Relaxed crystal structures

TlNi2Se2 (I4/mmm), relaxed in PBE:
{"group": "I4/mmm", "cell": {"a": 3.901, "c": 13.538}, "sites": [["Tl", "2a", 0, 0, 0], ["Ni", "4d", 0, 0.5, 0.25], ["Se", "4e", 0, 0, 0.3497]]}

TlCu2Se2 (I4/mmm), relaxed in PBE:
{"group": "I4/mmm", "cell": {"a": 3.881, "c": 14.526}, "sites": [["Tl", "2a", 0, 0, 0], ["Cu", "4d", 0, 0.5, 0.25], ["Se", "4e", 0, 0, 0.3557]]}

NaCu2Se2 (I4/mmm), relaxed in PBE:
{"group": "I4/mmm", "cell": {"a": 3.873, "c": 13.346}, "sites": [["Na", "2a", 0, 0, 0], ["Cu", "4d", 0, 0.5, 0.25], ["Se", "4e", 0, 0, 0.365]]}

TlNi2S2 (I4/mmm), relaxed in PBE:
{"group": "I4/mmm", "cell": {"a": 3.801, "c": 12.941}, "sites": [["Tl", "2a", 0, 0, 0], ["Ni", "4d", 0, 0.5, 0.25], ["S", "4e", 0, 0, 0.3428]]}

HgNi2S2 (I4/mmm), relaxed in PBE:
{"group": "I4/mmm", "cell": {"a": 3.777, "c": 16.148}, "sites": [["Hg", "2a", 0, 0, 0], ["Ni", "4d", 0, 0.5, 0.25], ["S", "4e", 0, 0, 0.3217]]}

HgCo2S2 (I4/mmm), relaxed in PBE:
{"group": "I4/mmm", "cell": {"a": 3.63, "c": 17.224}, "sites": [["Hg", "2a", 0, 0, 0], ["Co", "4d", 0, 0.5, 0.25], ["S", "4e", 0, 0, 0.3201]]}

HgCo2S2 (I4/mmm), no spin, relaxed in PBE:
{"group": "I4/mmm", "cell": {"a": 3.597, "c": 17.288}, "sites": [["Hg", "2a", 0, 0, 0], ["Co", "4d", 0, 0.5, 0.25], ["S", "4e", 0, 0, 0.3213]]}

Zr2PdH2 (I4/mmm), relaxed in PBE:
{"group": "I4/mmm", "cell": {"a": 3.203, "c": 12.682}, "sites": [["Pd", "2a", 0, 0, 0], ["H", "4d", 0, 0.5, 0.25], ["Zr", "4e", 0, 0, 0.3565]]}

Pd2ZnH2 (I4/mmm), relaxed in PBE:
{"group": "I4/mmm", "cell": {"a": 3.16, "c": 10.227}, "sites": [["Zn", "2a", 0, 0, 0], ["H", "4d", 0, 0.5, 0.25], ["Pd", "4e", 0, 0, 0.3531]]}

Rh2AlH2 (I4/mmm), relaxed in PBE:
{"group": "I4/mmm", "cell": {"a": 2.976, "c": 10.762}, "sites": [["Al", "2a", 0, 0, 0], ["H", "4d", 0, 0.5, 0.25], ["Rh", "4e", 0, 0, 0.3593]]}

Rh2BeH2 (I4/mmm), relaxed in PBE:
{"group": "I4/mmm", "cell": {"a": 2.86, "c": 10.277}, "sites": [["Be", "2a", 0, 0, 0], ["H", "4d", 0, 0.5, 0.25], ["Rh", "4e", 0, 0, 0.3654]]}
